Relaxed structures: P63/mmc Nb4AlC3(0001) on C2/c Bi2Se3O10(110)

16 cells of Nb4AlC3(0001) on 2 of Bi2Se3O10(110), with [5-4-10] along [001]; the film is strained by −0.2% and −3.6% in the plane and +1.7% along its normal. The learned potential PET-MAD placed the film on the substrate, for up to three pairs of terminations. DFT then relaxed up to 6 Å on each side of the interface, with the rest of the substrate held and the rest of the film rigid, and the same atoms of each slab alone.

The interface (16 Al, 24 Bi, 48 C, 64 Nb, 120 O and 36 Se atoms), relaxed in r2SCAN+rVV10:
308
Lattice="8.0286 0 0 1.9505 16.3174 0 0 0 44.8" pbc="T T F"
O 6.146 3.97 6.608
O 3.107 12.128 6.608
Se 7.084 5.338 7.03
Se 4.045 13.496 7.03
O 0.618 4.829 7.226
O 5.608 12.988 7.226
O 3.277 4.721 7.886
O 8.266 12.88 7.886
Se 2.954 6.401 8.04
Se 7.943 14.56 8.04
O 4.541 0.771 8.379
O 6.904 8.04 8.381
O 1.502 8.93 8.379
O 3.865 16.199 8.381
Bi 5.014 3.434 8.484
O 4.465 6.994 8.472
Bi 1.975 11.593 8.484
O 9.455 15.153 8.472
O 6.623 5.194 8.768
O 3.584 13.353 8.768
Se 3.075 0.798 9.105
O 2.668 2.402 9.113
Se 8.065 8.956 9.105
O 7.658 10.56 9.113
O 7.117 2.332 9.164
O 4.078 10.491 9.164
O 2.061 6.279 9.526
O 7.051 14.438 9.526
Bi 1.12 4.25 9.681
Bi 6.109 12.408 9.681
Bi 5.86 6.79 10.197
Bi 2.821 14.948 10.197
O 4.739 4.762 10.486
O 1.7 12.921 10.486
O 3.025 0.241 10.666
Se 7.001 1.764 10.719
O 8.014 8.4 10.666
Se 3.962 9.923 10.719
O 7.158 0.129 10.845
O 4.119 8.288 10.845
O 5.479 2.006 11.302
O 7.973 5.457 11.268
O 2.44 10.165 11.302
O 4.934 13.616 11.268
O 8.191 2.527 11.542
O 5.152 10.686 11.542
O 2.411 4.169 11.589
O 7.401 12.328 11.589
Se 4.007 4.433 12.028
Se 8.996 12.592 12.028
Bi 1.799 7.69 12.107
Bi 6.789 15.849 12.107
O 3.907 6.107 12.546
O 8.896 14.266 12.546
Se 7.996 4.947 12.945
Se 4.957 13.106 12.945
O 6.212 8.015 12.953
O 3.173 16.174 12.953
O 3.642 1.033 13.269
O 6.337 5.171 13.26
O 8.632 9.191 13.269
O 3.298 13.33 13.26
Se 1.983 1.257 13.584
O 8.756 6.347 13.576
Se 6.973 9.415 13.584
O 5.717 14.506 13.576
O 6.072 0.097 13.983
O 3.033 8.256 13.983
Bi 5.097 6.66 14.4
Bi 2.058 14.819 14.4
Se 5.998 1.76 14.571
Se 2.959 9.919 14.571
O 7.656 1.884 14.938
O 4.352 4.234 14.913
O 4.617 10.043 14.938
O 9.341 12.392 14.913
O 1.613 3.772 15.148
O 6.603 11.931 15.148
O 2.058 0.757 15.276
O 7.047 8.916 15.276
Se 2.982 4.407 15.823
Se 7.972 12.566 15.823
O 6.911 5.97 15.866
O 3.872 14.129 15.866
O 2.897 6.05 16.022
O 7.886 14.209 16.022
O 5.237 1.45 16.075
O 2.198 9.608 16.075
Bi 1.083 7.642 16.323
Bi 6.073 15.8 16.323
Bi 0.867 1.933 16.812
Bi 5.857 10.092 16.812
O 7.082 3.525 17.114
O 4.742 8.125 17.061
O 4.043 11.684 17.114
O 9.732 16.284 17.061
O 3.068 3.605 17.27
Se 6.997 5.168 17.312
O 8.057 11.764 17.27
Se 3.958 13.326 17.312
O 2.932 0.659 17.859
O 7.921 8.818 17.859
O 8.366 5.803 17.987
O 5.327 13.961 17.987
O 5.627 5.341 18.223
O 2.323 7.691 18.198
O 2.588 13.5 18.223
O 7.312 15.85 18.198
Se 3.981 7.815 18.564
Se 8.971 15.973 18.564
Bi 4.882 2.915 18.735
Bi 1.843 11.073 18.735
O 6.946 1.319 19.153
O 3.907 9.478 19.153
Se 3.006 0.159 19.551
O 1.223 3.228 19.56
Se 7.996 8.318 19.551
O 6.212 11.387 19.56
O 1.347 0.384 19.867
O 3.642 4.404 19.875
O 6.337 8.542 19.867
O 8.632 12.563 19.875
O 3.767 1.56 20.182
Se 1.983 4.628 20.191
O 8.756 9.718 20.182
Se 6.973 12.787 20.191
O 6.072 3.468 20.589
O 3.033 11.627 20.589
Bi 8.043 1.941 20.951
Bi 5.182 9.99 21.063
Se 3.108 13.318 21.126
Se 6.057 5.087 21.242
O 4.502 7.684 21.534
O 9.483 16.027 21.648
O 7.659 5.106 21.688
O 1.972 4.063 21.841
O 7.013 12.151 21.835
O 4.634 13.222 21.81
O 1.999 6.879 22.011
O 6.942 15.149 21.96
O 1.979 13.215 22.408
O 5.831 1.417 22.547
O 2.879 9.439 22.478
Se 3.233 7.838 22.581
O 7.261 9.294 22.631
Bi 9.005 11.088 22.648
Se 8.11 16.105 22.599
O 5.192 4.602 22.677
Bi 3.788 2.887 23.153
O 6.507 6.87 23.55
Bi 1.057 5.503 23.614
Bi 6.111 13.197 23.664
O 3.615 7.401 24.111
Se 7.151 8.378 24.1
O 5.381 11.186 24.128
O 8.133 12.447 24.12
O 8.466 15.601 24.127
O 3.701 0.398 24.246
O 3.046 4.668 24.168
O 8.744 7.868 24.34
O 2.774 11.659 24.332
O 3.994 14.669 24.329
O 7.124 4.153 24.806
Bi 5.107 5.554 24.808
Bi 1.78 13.677 24.864
O 4.849 3.025 25.06
Se 4.003 10.671 25.094
Se 4.367 16.127 25.084
Se 6.546 2.626 25.48
Se 1.672 2.981 26.23
Se 8.882 10.749 26.298
O 5.191 15.318 26.687
O 6.864 5.886 26.888
O 5.997 12.11 26.906
O 3.059 13.136 26.896
O 8.277 14.048 26.89
O 2.373 15.994 26.935
O 1.156 6.325 26.994
O 4.3 6.942 26.971
O 6.514 8.835 26.977
Nb 8.298 4.619 28.089
Nb 7.699 7.528 28.055
Nb 7.047 10.612 28.126
Nb 4.269 11.754 28.059
Nb 6.54 13.675 28.119
Nb 3.885 0.371 28.221
Nb 0.969 1.384 28.214
Nb 6.127 2.509 28.219
Nb 5.436 5.598 28.228
Nb 2.657 6.609 28.154
Nb 4.895 8.569 28.207
Nb 9.403 12.682 28.151
Nb 3.58 14.737 28.156
Nb 8.773 15.674 28.155
Nb 3.195 3.478 28.275
Nb 1.955 9.658 28.303
C 5.62 0.779 29.347
C 7.861 2.82 29.333
C 2.06 4.874 29.336
C 3.728 10.01 29.328
C 2.712 1.772 29.369
C 4.977 3.839 29.393
C 7.206 5.92 29.441
C 1.424 7.904 29.354
C 8.813 10.987 29.414
C 5.943 12.022 29.436
C 3.078 13.025 29.445
C 5.328 15.048 29.396
C 4.36 6.911 29.545
C 6.573 8.947 29.498
C 8.206 14.033 29.458
C 2.398 16.039 29.489
Nb 2.203 0.133 30.72
Nb 7.304 1.134 30.71
Nb 4.431 2.144 30.707
Nb 1.53 3.15 30.711
Nb 6.703 4.151 30.7
Nb 3.806 5.173 30.749
Nb 0.949 6.223 30.701
Nb 6.072 7.245 30.743
Nb 3.178 8.271 30.737
Nb 8.319 9.277 30.722
Nb 5.379 10.323 30.716
Nb 2.561 11.316 30.702
Nb 7.691 12.314 30.728
Nb 4.797 13.396 30.728
Nb 1.899 14.378 30.743
Nb 7.032 15.431 30.709
C 3.917 0.44 32.08
C 1.025 1.464 32.069
C 6.171 2.485 32.076
C 3.268 3.493 32.076
C 8.421 4.521 32.059
C 5.534 5.534 32.071
C 2.644 6.564 32.076
C 7.8 7.578 32.078
C 4.894 8.612 32.084
C 2.001 9.63 32.077
C 7.15 10.646 32.064
C 4.26 11.67 32.078
C 9.395 12.671 32.07
C 6.514 13.707 32.066
C 3.623 14.723 32.072
C 8.761 15.743 32.073
Nb 5.648 0.781 33.414
Nb 2.759 1.801 33.414
Nb 7.899 2.821 33.414
Nb 5.01 3.841 33.414
Nb 2.121 4.861 33.414
Nb 7.261 5.88 33.414
Nb 4.372 6.9 33.414
Nb 1.483 7.92 33.414
Nb 6.623 8.94 33.414
Nb 3.734 9.96 33.414
Nb 8.874 10.98 33.414
Nb 5.985 12 33.414
Nb 3.096 13.019 33.414
Nb 8.236 14.039 33.414
Nb 5.347 15.059 33.414
Nb 2.458 16.079 33.414
C 2.234 0.101 34.728
C 7.374 1.121 34.728
C 4.485 2.14 34.728
C 1.596 3.16 34.728
C 6.736 4.18 34.728
C 3.847 5.2 34.728
C 0.958 6.22 34.728
C 6.098 7.239 34.728
C 3.209 8.259 34.728
C 8.349 9.279 34.728
C 5.46 10.299 34.728
C 2.571 11.319 34.728
C 7.711 12.339 34.728
C 4.822 13.359 34.728
C 1.933 14.378 34.728
C 7.073 15.398 34.728
Nb 3.96 0.438 35.931
Nb 1.071 1.458 35.931
Nb 6.211 2.478 35.931
Nb 3.322 3.498 35.931
Nb 8.462 4.518 35.931
Nb 5.573 5.538 35.931
Nb 2.684 6.557 35.931
Nb 7.824 7.577 35.931
Nb 4.935 8.597 35.931
Nb 2.046 9.617 35.931
Nb 7.186 10.637 35.931
Nb 4.297 11.657 35.931
Nb 9.437 12.676 35.931
Nb 6.548 13.696 35.931
Nb 3.659 14.716 35.931
Nb 8.799 15.736 35.931
Al 5.677 0.773 38.169
Al 2.788 1.793 38.169
Al 7.928 2.813 38.169
Al 5.039 3.833 38.169
Al 2.151 4.852 38.169
Al 7.29 5.872 38.169
Al 4.402 6.892 38.169
Al 1.513 7.912 38.169
Al 6.652 8.932 38.169
Al 3.764 9.951 38.169
Al 8.903 10.971 38.169
Al 6.015 11.991 38.169
Al 3.126 13.011 38.169
Al 8.266 14.031 38.169
Al 5.377 15.051 38.169
Al 2.488 16.07 38.169

The strained slab of P63/mmc Nb4AlC3(0001) alone (16 Al, 48 C and 64 Nb atoms), relaxed in r2SCAN+rVV10:
128
Lattice="8.0286 0 0 1.9505 16.3174 0 0 0 23.04" pbc="T T F"
Nb 3.915 0.426 6.561
Nb 1.026 1.446 6.56
Nb 6.166 2.466 6.561
Nb 3.277 3.486 6.56
Nb 8.417 4.506 6.561
Nb 5.528 5.526 6.56
Nb 2.639 6.545 6.561
Nb 7.779 7.565 6.56
Nb 4.89 8.585 6.56
Nb 2.002 9.605 6.56
Nb 7.141 10.625 6.56
Nb 4.253 11.645 6.561
Nb 9.392 12.664 6.56
Nb 6.504 13.684 6.56
Nb 3.615 14.704 6.56
Nb 8.755 15.724 6.561
C 5.639 0.764 7.713
C 2.751 1.784 7.712
C 7.89 2.804 7.713
C 5.002 3.824 7.712
C 2.113 4.843 7.712
C 7.253 5.863 7.712
C 4.364 6.883 7.712
C 1.475 7.903 7.712
C 6.615 8.923 7.712
C 3.726 9.943 7.712
C 8.866 10.962 7.712
C 5.977 11.982 7.712
C 3.088 13.002 7.712
C 8.228 14.022 7.712
C 5.339 15.042 7.712
C 2.45 16.061 7.712
Nb 2.22 0.082 9.051
Nb 7.359 1.102 9.051
Nb 4.47 2.122 9.051
Nb 1.582 3.142 9.052
Nb 6.721 4.162 9.051
Nb 3.833 5.181 9.051
Nb 0.944 6.202 9.052
Nb 6.084 7.221 9.051
Nb 3.195 8.241 9.051
Nb 8.334 9.261 9.051
Nb 5.446 10.281 9.051
Nb 2.557 11.3 9.051
Nb 7.697 12.32 9.052
Nb 4.808 13.34 9.051
Nb 1.919 14.36 9.051
Nb 7.059 15.38 9.051
C 3.949 0.424 10.405
C 1.06 1.444 10.405
C 6.2 2.463 10.405
C 3.311 3.483 10.406
C 8.451 4.503 10.405
C 5.562 5.523 10.405
C 2.673 6.543 10.405
C 7.813 7.563 10.405
C 4.924 8.583 10.405
C 2.035 9.602 10.405
C 7.175 10.622 10.405
C 4.286 11.642 10.405
C 9.426 12.662 10.405
C 6.537 13.682 10.405
C 3.649 14.702 10.405
C 8.788 15.722 10.405
Nb 5.676 0.763 11.747
Nb 2.787 1.783 11.747
Nb 7.927 2.802 11.747
Nb 5.038 3.822 11.747
Nb 2.149 4.842 11.747
Nb 7.289 5.862 11.747
Nb 4.4 6.882 11.747
Nb 1.511 7.902 11.747
Nb 6.651 8.921 11.747
Nb 3.762 9.941 11.747
Nb 8.902 10.961 11.747
Nb 6.013 11.981 11.747
Nb 3.124 13.001 11.747
Nb 8.264 14.021 11.747
Nb 5.375 15.04 11.747
Nb 2.486 16.06 11.747
C 2.262 0.082 13.062
C 7.402 1.102 13.062
C 4.513 2.122 13.062
C 1.624 3.142 13.062
C 6.764 4.161 13.062
C 3.875 5.181 13.062
C 0.986 6.201 13.062
C 6.126 7.221 13.062
C 3.237 8.241 13.062
C 8.377 9.261 13.062
C 5.488 10.28 13.062
C 2.599 11.3 13.062
C 7.739 12.32 13.062
C 4.85 13.34 13.062
C 1.962 14.36 13.062
C 7.101 15.38 13.062
Nb 3.988 0.42 14.264
Nb 1.099 1.44 14.264
Nb 6.239 2.459 14.264
Nb 3.35 3.479 14.264
Nb 8.49 4.499 14.264
Nb 5.601 5.519 14.264
Nb 2.712 6.539 14.264
Nb 7.852 7.559 14.264
Nb 4.963 8.579 14.264
Nb 2.074 9.598 14.264
Nb 7.214 10.618 14.264
Nb 4.325 11.638 14.264
Nb 9.465 12.658 14.264
Nb 6.576 13.678 14.264
Nb 3.687 14.697 14.264
Nb 8.827 15.717 14.264
Al 5.705 0.754 16.502
Al 2.817 1.774 16.502
Al 7.956 2.794 16.502
Al 5.067 3.814 16.502
Al 2.179 4.834 16.502
Al 7.318 5.854 16.502
Al 4.43 6.873 16.502
Al 1.541 7.893 16.502
Al 6.681 8.913 16.502
Al 3.792 9.933 16.502
Al 8.931 10.953 16.502
Al 6.043 11.973 16.502
Al 3.154 12.992 16.502
Al 8.294 14.012 16.502
Al 5.405 15.032 16.502
Al 2.516 16.052 16.502
